Relaxed surfaces of Ir3Ge4 (C2/m)

Miller indices refer to the conventional cell with roughly a = 12.3 Å, b = 3.7 Å, c = 6.1 Å, beta = 114.1°. A slab's termination, or an adsorbate's site, needn't be the most stable one. Unless it was free, the lattice is the bulk crystal's, which may come from another functional.

A (11-1) slab (16 Ge and 12 Ir atoms), relaxed in r2SCAN:
28
Lattice="6.3583 0 0 -2.8985 6.2367 0 0 0 25.5613" pbc="T T F"
Ge -1.88 5.482 7.281
Ge 3.296 2.037 7.48
Ir -1.193 3.366 8.036
Ir 0.997 1.479 8.13
Ir 0.297 5.931 8.415
Ge 5.199 0.944 9.074
Ge 1.124 3.776 9.066
Ge 1.91 0.778 10.285
Ge 4.247 3.557 10.282
Ir -0.234 4.867 11.07
Ir 4.283 1.207 11.329
Ir 2.034 3.051 11.297
Ge -0.202 2.53 12.222
Ge 2.098 5.356 12.176
Ge -1.089 4.99 13.34
Ge 2.969 2.164 13.386
Ir 3.682 0.076 14.232
Ir 3.032 4.469 14.264
Ir -1.058 2.653 14.492
Ge 6.055 0.506 15.276
Ge 0.819 3.963 15.28
Ge 2.766 0.339 16.487
Ge 3.943 3.744 16.495
Ir 4.77 1.59 17.147
Ir -2.289 6.041 17.431
Ir -0.098 4.154 17.525
Ge 1.771 5.483 18.081
Ge 0.589 2.038 18.281

A (51-1) slab (24 Ge and 18 Ir atoms), relaxed in r2SCAN with the first 14 atoms held:
42
Lattice="7.132 0 0 0.4341 8.537 0 0 0 25.6543" pbc="T T F"
Ge 5.52 8.509 11.195
Ge 1.957 8.074 11.705
Ir 5.325 2.356 11.818
Ir 7.055 6.468 11.759
Ge 1.996 5.175 11.931
Ir 4.03 6.781 11.878
Ge 5.564 4.74 12.441
Ge 3.279 2.328 13.213
Ge 6.848 1.892 13.723
Ir 4.814 0.287 13.777
Ir 3.519 4.712 13.836
Ir 1.789 0.6 13.895
Ge 7.321 7.531 13.949
Ge 3.758 7.096 14.459
Ge 2.2 3.871 7.316
Ir 3.585 1.857 7.652
Ge 5.633 3.255 7.713
Ge 1.996 0.038 7.829
Ir 0.613 2.056 7.938
Ge 5.644 0.633 7.963
Ir 2.142 6.216 8.01
Ge 7.257 6.066 9.228
Ge 3.693 5.68 9.742
Ir 0.501 8.401 9.686
Ir 1.644 4.031 9.846
Ir 5.733 4.377 9.84
Ge 3.727 2.771 9.917
Ge 0.218 2.232 10.419
Ge 1.494 4.836 15.236
Ge 5.117 4.297 15.738
Ir 3.111 2.691 15.814
Ir 7.2 3.037 15.808
Ge 5.151 1.388 15.912
Ir 1.645 7.204 15.968
Ge 1.587 1.001 16.426
Ir 6.701 0.852 17.644
Ir 1.098 5.012 17.717
Ge 3.199 6.435 17.692
Ge 6.848 7.03 17.825
Ge 3.211 3.813 17.941
Ir 5.259 5.211 18.002
Ge 6.644 3.197 18.338

A (310) slab (16 Ge and 12 Ir atoms), relaxed in r2SCAN:
28
Lattice="6.1628 0 0 -2.5241 7.7349 0 0 0 24.4849" pbc="T T F"
Ge 2.625 6.116 7.537
Ge 4.918 2.105 7.881
Ir 4.183 4.481 7.997
Ir 3.778 0.047 8.513
Ge -0.161 5.77 8.722
Ir 0.488 3.347 9.118
Ge 1.954 1.41 9.505
Ge 2.771 4.129 9.864
Ir 4.28 2.326 10.371
Ge 2.497 7.527 10.508
Ir 1.07 5.571 10.886
Ir 0.578 1.043 11.484
Ge -0.163 3.536 11.556
Ge -0.701 6.773 12.168
Ge 2.93 1.676 12.317
Ge 2.393 4.913 12.929
Ir 1.652 7.407 13.001
Ir 1.16 2.879 13.599
Ge -0.268 0.922 13.977
Ir 4.112 6.124 14.114
Ge -0.541 4.32 14.621
Ge 0.275 7.039 14.98
Ir 1.741 5.103 15.367
Ge 2.39 2.679 15.763
Ir 0.975 0.667 15.972
Ir 4.209 3.968 16.488
Ge 3.474 6.344 16.604
Ge -0.396 2.333 16.948

A (001) slab (12 Ge and 9 Ir atoms), relaxed in r2SCAN:
21
Lattice="3.5897 0 0 1.7948 6.0997 0 0 0 28.9625" pbc="T T F"
Ir 3.59 4.838 7.313
Ge 1.795 3.205 7.36
Ge 3.59 0.303 7.892
Ir 3.59 2.526 8.932
Ge 3.59 4.858 9.8
Ir 3.59 0.203 10.553
Ge 1.795 2.128 10.562
Ir 1.795 1.331 12.786
Ge 1.795 5.532 12.82
Ge 3.59 2.784 13.594
Ir 3.59 5.1 14.481
Ge 1.795 1.317 15.369
Ge 1.795 4.669 16.142
Ir 3.59 2.769 16.177
Ge 3.59 1.973 18.401
Ir 1.795 3.898 18.409
Ge 3.59 5.343 19.163
Ir 1.795 1.575 20.031
Ge 1.795 3.798 21.071
Ge 3.59 0.896 21.603
Ir 3.59 5.363 21.649

A (20-1) slab (24 Ge and 18 Ir atoms), relaxed in r2SCAN:
42
Lattice="6.8773 0 0 -1.8737 6.9305 0 0 0 30.0753" pbc="T T F"
Ge -0.098 1.797 7.047
Ge -0.43 5.43 7.752
Ir -0.235 3.359 8.842
Ir 0.641 0.427 8.855
Ge 4.299 2.93 9.33
Ge 3.468 6.553 9.359
Ir 2.29 4.413 9.936
Ir 3.252 0.752 10.035
Ge 0.253 5.599 10.438
Ge 1.336 2.22 10.49
Ir 4.923 4.938 10.87
Ir 5.9 1.631 10.965
Ge 2.853 4.45 12.254
Ge 3.842 1.035 12.363
Ge 4.54 6.757 12.54
Ge 5.495 3.33 12.639
Ir 2.451 6.139 13.935
Ir 3.31 2.814 14.001
Ge 0.201 5.597 14.399
Ge 1.088 2.15 14.601
Ir -1.83 6.838 14.99
Ir 5.919 3.527 15.065
Ge 4.881 1.289 15.462
Ge 3.879 4.768 15.636
Ir 2.656 0.605 16.042
Ir 1.629 4.257 16.131
Ge 0.482 0.085 17.407
Ge -0.46 3.618 17.512
Ge 2.152 2.409 17.663
Ge 1.188 5.921 17.825
Ir 0.134 1.82 19.069
Ir -0.939 5.391 19.193
Ge 4.751 1.255 19.429
Ge 3.683 4.717 19.67
Ir 2.784 2.484 20.009
Ir 1.724 6.155 20.131
Ge 0.721 3.877 20.616
Ge 1.541 0.469 20.805
Ir 5.38 3.045 21.139
Ir 6.097 0.088 21.231
Ge 4.579 4.942 22.287
Ge 5.982 1.678 22.997

A (100) slab (24 Ge and 18 Ir atoms), relaxed in r2SCAN:
42
Lattice="6.1628 0 0 0 7.1794 0 0 0 30.9789" pbc="T T F"
Ir 6.157 7.174 7.184
Ge 1.171 1.7 8.282
Ge 1.167 5.481 8.304
Ge 4.566 0.003 8.939
Ge 4.311 3.592 9.121
Ir 0.544 3.583 9.745
Ir 3.036 1.647 9.821
Ir 3.04 5.536 9.831
Ir 0.666 0.018 10.222
Ge 5.425 1.806 11.022
Ge 5.444 5.383 11.005
Ge 2.317 3.59 11.384
Ge 2.454 0.008 11.805
Ir 3.629 1.968 12.689
Ir 3.654 5.224 12.692
Ge 4.883 7.162 13.724
Ge 5.007 3.609 13.894
Ge 1.84 1.816 14.474
Ge 1.937 5.385 14.458
Ir 0.502 7.126 15.371
Ir 4.195 1.72 15.495
Ir 0.558 3.664 15.484
Ir 4.252 5.438 15.608
Ge 2.816 -0.001 16.521
Ge 2.913 3.568 16.505
Ge 5.909 1.775 17.085
Ge 6.033 5.402 17.255
Ir 1.1 0.16 18.287
Ir 1.124 3.417 18.29
Ge 2.3 5.377 19.174
Ge 2.436 1.795 19.595
Ge 5.472 0.002 19.974
Ge 5.491 3.579 19.957
Ir 4.087 5.366 20.756
Ir 1.714 7.028 21.148
Ir 4.209 1.801 21.234
Ir 1.717 3.737 21.158
Ge 0.443 1.792 21.858
Ge 0.187 5.381 22.04
Ge 3.582 3.685 22.697
Ge 3.587 7.083 22.675
Ir 4.759 5.39 23.795

A (71-2) slab (28 Ge and 21 Ir atoms), relaxed in r2SCAN:
49
Lattice="8.548 0 0 1.899 9.2692 0 0 0 25.4345" pbc="T T F"
Ge 3.767 1.406 7.572
Ge 7.451 6.826 7.748
Ge 3.562 7.042 8.05
Ir 5.569 8.38 8.091
Ir 5.445 5.497 8.291
Ir 9.748 7.133 8.425
Ge 6.743 3.513 8.833
Ge 3.995 3.602 8.87
Ge 7.5 0.097 9.056
Ir 5.577 1.449 9.266
Ir 3.218 9.054 9.578
Ir 7.476 7.866 10.151
Ge 1.204 2.182 10.411
Ge 9.197 5.922 10.414
Ge 5.554 9.261 10.398
Ge 6.334 5.783 10.553
Ir 8.025 3.826 10.853
Ir 3.593 2.406 11.027
Ir 7.828 0.848 11.487
Ge 6.005 2.37 11.681
Ge 2.888 8.19 11.782
Ge 3.521 4.616 12.097
Ge 8.598 8.045 12.243
Ir 1.793 6.178 12.567
Ir 5.925 4.635 12.717
Ir 1.509 3.092 12.868
Ge 3.251 1.224 13.191
Ge 8.328 4.654 13.338
Ge 0.413 1.08 13.652
Ge 5.844 6.9 13.754
Ir 4.021 8.422 13.947
Ir 8.256 6.864 14.407
Ir 3.824 5.444 14.581
Ge 5.515 3.487 14.881
Ge 6.296 0.009 15.037
Ge 2.653 3.348 15.021
Ge 2.097 7.088 15.023
Ir 4.373 1.404 15.284
Ir 0.083 0.216 15.857
Ir 6.272 7.821 16.168
Ge 4.349 9.173 16.378
Ge 7.855 5.668 16.564
Ge 5.106 5.757 16.602
Ir 2.101 2.137 17.01
Ir 6.404 3.773 17.143
Ir 6.28 0.89 17.343
Ge 8.288 2.228 17.384
Ge 4.399 2.444 17.686
Ge 8.082 7.864 17.862

A (40-1) slab (16 Ge and 12 Ir atoms), relaxed in r2SCAN:
28
Lattice="3.5897 0 0 1.7948 11.2653 0 0 0 25.1621" pbc="T T F"
Ir 1.795 6.685 7.271
Ge 1.795 4.227 7.5
Ge 1.795 9.046 7.703
Ir 3.59 10.569 8.133
Ge 3.59 1.085 8.324
Ge 3.59 6.129 8.713
Ir 3.59 3.442 8.86
Ir 1.795 1.378 10.195
Ge 3.59 10.047 10.446
Ge 1.795 3.679 10.786
Ir 3.59 5.362 11.037
Ge 1.795 7.044 11.37
Ge 3.59 0.663 11.716
Ir 1.795 9.353 11.928
Ir 3.59 7.275 13.234
Ge 3.59 4.699 13.446
Ge 3.59 9.583 13.792
Ir 0 0 14.126
Ge 1.795 1.684 14.376
Ge 1.795 6.58 14.716
Ir 1.795 3.984 14.967
Ir 3.59 1.92 16.303
Ge 1.795 10.499 16.449
Ge 3.59 4.277 16.838
Ir 1.795 6.058 17.029
Ge 3.59 7.581 17.459
Ge 1.795 1.135 17.662
Ir 3.59 9.942 17.891

A (101) slab (40 Ge and 30 Ir atoms), relaxed in r2SCAN with the first 28 atoms held:
70
Lattice="7.1794 0 0 0 15.7806 0 0 0 25.163" pbc="T T F"
Ge 0 14.638 11.497
Ge 3.59 14.638 11.497
Ir 1.795 4.629 11.709
Ir 5.385 4.629 11.709
Ge 0 6.275 11.972
Ge 3.59 6.275 11.972
Ir 0 8.756 11.97
Ir 3.59 8.756 11.97
Ge 0 11.238 11.968
Ge 3.59 11.238 11.968
Ir 1.795 12.884 12.23
Ir 5.385 12.884 12.23
Ge 0 2.874 12.442
Ge 3.59 2.874 12.442
Ge 1.795 8.937 13.666
Ge 5.385 8.937 13.666
Ir 0 14.708 13.878
Ir 3.59 14.708 13.878
Ge 1.795 0.573 14.14
Ge 5.385 0.573 14.14
Ir 1.795 3.055 14.138
Ir 5.385 3.055 14.138
Ge 1.795 5.537 14.136
Ge 5.385 5.537 14.136
Ir 0 7.183 14.399
Ir 3.59 7.183 14.399
Ge 1.795 12.954 14.611
Ge 5.385 12.954 14.611
Ge 0.061 9.787 7.068
Ge 7.17 2.391 7.246
Ge 3.631 6.871 7.393
Ir 1.537 0.526 7.596
Ir 5.64 0.515 7.609
Ge 3.594 1.989 7.658
Ge 7.159 7.185 7.706
Ir 3.612 4.527 7.794
Ir 0.001 4.762 7.818
Ge 3.588 15 7.928
Ir 2.075 8.585 7.972
Ir 5.154 8.651 7.95
Ge 0.002 14.53 8.284
Ge 1.804 4.606 9.323
Ge 5.39 4.706 9.329
Ir 0.093 10.286 9.492
Ir 3.484 10.286 9.544
Ge 5.37 11.894 9.752
Ge 1.806 12.035 9.753
Ir 5.263 14.389 9.777
Ir 1.91 14.484 9.791
Ge 1.8 1.266 9.909
Ge 5.395 1.106 9.961
Ir 3.687 2.807 10.09
Ir 7.098 2.801 10.075
Ge 1.783 8.551 10.311
Ge 5.392 8.771 10.277
Ge 0.005 3.119 15.798
Ge 3.607 2.718 15.934
Ir 2.014 8.995 16.03
Ir 5.088 9.045 16.027
Ir 0.019 12.911 16.233
Ge 7.153 10.481 16.298
Ir 3.546 13.145 16.27
Ir 1.61 1.395 16.435
Ir 5.608 1.375 16.434
Ge 3.51 10.796 16.393
Ge 3.604 15.642 16.379
Ge 0.043 15.337 16.571
Ge 3.562 7.14 16.795
Ge 7.126 7.86 16.762
Ge 5.391 13.219 17.715

A (511) slab (28 Ge and 21 Ir atoms), relaxed in r2SCAN:
49
Lattice="7.132 0 0 2.3358 10.5965 0 0 0 26.4161" pbc="T T F"
Ge 5.878 3.598 7.276
Ge 5.347 8.189 7.469
Ir 5.975 5.991 7.963
Ir 4.835 10.297 8.383
Ge 4.398 1.106 8.681
Ge 0.86 1.424 9.131
Ir 7.352 3.829 9.214
Ge 4.043 6.036 9.249
Ge 7.921 6.366 9.263
Ir 4.455 3.655 9.36
Ir 2.655 7.755 10.086
Ge 4.709 9.167 10.43
Ir 5.953 1.475 10.487
Ge 2.32 3.649 10.474
Ir 2.937 1.322 10.767
Ge 8.356 9.621 10.95
Ge 5.952 4.028 11.204
Ir 8.074 5.342 11.618
Ge 0.764 1.005 12.05
Ge 3.009 6.561 12.109
Ir 6.257 9.395 12.233
Ir 3.238 9.193 12.529
Ge 6.597 7.005 12.618
Ge 4.328 1.334 12.686
Ir 6.289 2.7 13.208
Ge 1.117 4.067 13.73
Ge 8.316 8.992 13.798
Ir 4.543 6.804 13.887
Ir 1.524 6.602 14.183
Ge 4.772 9.436 14.307
Ge 4.681 4.395 14.366
Ir 4.503 0.059 14.799
Ge 6.625 1.372 15.212
Ge 6.557 6.376 15.466
Ir 2.508 4.079 15.649
Ge 3.125 1.752 15.942
Ir 6.624 3.926 15.929
Ge 3.072 6.83 15.986
Ir 5.126 8.242 16.33
Ir 0.989 1.745 17.056
Ir 5.225 1.572 17.202
Ge 6.992 9.631 17.153
Ge 3.738 9.961 17.167
Ge 4.585 3.976 17.285
Ge 1.047 4.294 17.735
Ir 2.946 5.7 18.033
Ir 8.938 10.006 18.453
Ge 2.434 7.808 18.948
Ge 6.699 1.802 19.14

A (312) slab (28 Ge and 21 Ir atoms), relaxed in r2SCAN with the first 18 atoms held:
49
Lattice="8.1363 0 0 -2.8394 9.0256 0 0 0 25.6671" pbc="T T F"
Ir 7.234 1.515 10.77
Ge 0.837 3.265 11.035
Ir 0.384 8.579 11.398
Ge -2.229 8.686 11.405
Ge 3.345 5.477 11.809
Ir 0.733 5.584 11.816
Ge 3.119 1.872 12.179
Ir 4.858 3.623 12.443
Ge -1.538 5.373 12.708
Ir 0.848 1.661 13.071
Ge 6.371 1.768 13.078
Ge 0.97 7.585 13.482
Ir -1.643 7.692 13.489
Ge 0.743 3.98 13.851
Ir 2.483 5.731 14.116
Ge 4.222 7.481 14.381
Ir 6.608 3.769 14.744
Ge 3.996 3.876 14.75
Ge -1.176 5.131 7.069
Ir 0.847 6.125 7.617
Ge 1.988 8.219 7.723
Ge 2.566 4.533 7.989
Ir 5.034 4.391 8.11
Ge 7.815 0.771 8.428
Ir 5.484 1.298 8.574
Ge 4.98 6.611 8.96
Ir -1.451 8.308 9.145
Ge 3.076 1.12 9.364
Ir 2.745 6.536 9.736
Ge 0.019 6.487 9.78
Ge 5.678 3.338 10.127
Ir 3.11 3.436 10.084
Ge 2.663 8.79 10.601
Ge 1.517 0.701 15.128
Ir 7.041 0.759 15.13
Ge -1.67 6.125 15.523
Ir 0.115 7.897 15.772
Ge 4.815 0.638 16.244
Ge 1.481 5.788 16.337
Ir 4.163 6.027 16.425
Ge 7.077 2.629 16.874
Ir 4.601 3.051 16.879
Ir 0.742 0.957 17.373
Ge 4.272 8.271 17.35
Ge 2.33 2.699 17.628
Ir 1.958 7.633 17.819
Ge -0.215 8.643 18.167
Ir 2.49 4.933 18.33
Ge 4.891 4.977 18.501

A (021) slab (24 Ge and 18 Ir atoms), relaxed in r2SCAN:
42
Lattice="6.8773 0 0 -0.5809 10.449 0 0 0 25.2812" pbc="T T F"
Ge 4.788 4.823 7.251
Ir 0.106 4.564 8.072
Ir 2.741 5.418 8.305
Ge 3.177 7.824 8.448
Ge 1.999 3.2 8.715
Ir 5.225 6.567 9.024
Ge 0.451 10.175 9.036
Ge 0.684 6.329 9.623
Ir 2.709 9.798 9.649
Ge 6.269 2.96 9.764
Ir 5.964 0.529 10.149
Ge 4.931 8.603 10.378
Ir 1.714 1.695 10.463
Ge 3.705 5.293 10.584
Ge 3.907 1.3 11.215
Ir 5.968 4.863 11.26
Ge 2.188 8.453 11.598
Ir 1.711 6.043 11.857
Ge 1.209 3.604 12.007
Ge 0.217 0.486 12.275
Ir 4.326 7.218 12.319
Ge -0.348 6.714 13.006
Ir 1.84 10.431 12.962
Ge 5.538 3.596 13.274
Ir 5.036 1.157 13.424
Ge 3.978 9.196 13.683
Ir 0.779 2.338 14.021
Ge 2.84 5.9 14.067
Ge 3.041 1.907 14.697
Ir 5.033 5.505 14.818
Ge 1.234 9.046 14.903
Ir 0.782 6.671 15.132
Ge 0.478 4.24 15.517
Ir 3.456 7.851 15.632
Ge 6.063 0.871 15.658
Ge 5.715 7.475 16.245
Ir 1.521 0.634 16.257
Ge 4.747 4 16.566
Ge 2.988 9.825 16.833
Ir 4.006 1.783 16.976
Ir 6.641 2.636 17.209
Ge 1.958 2.377 18.03
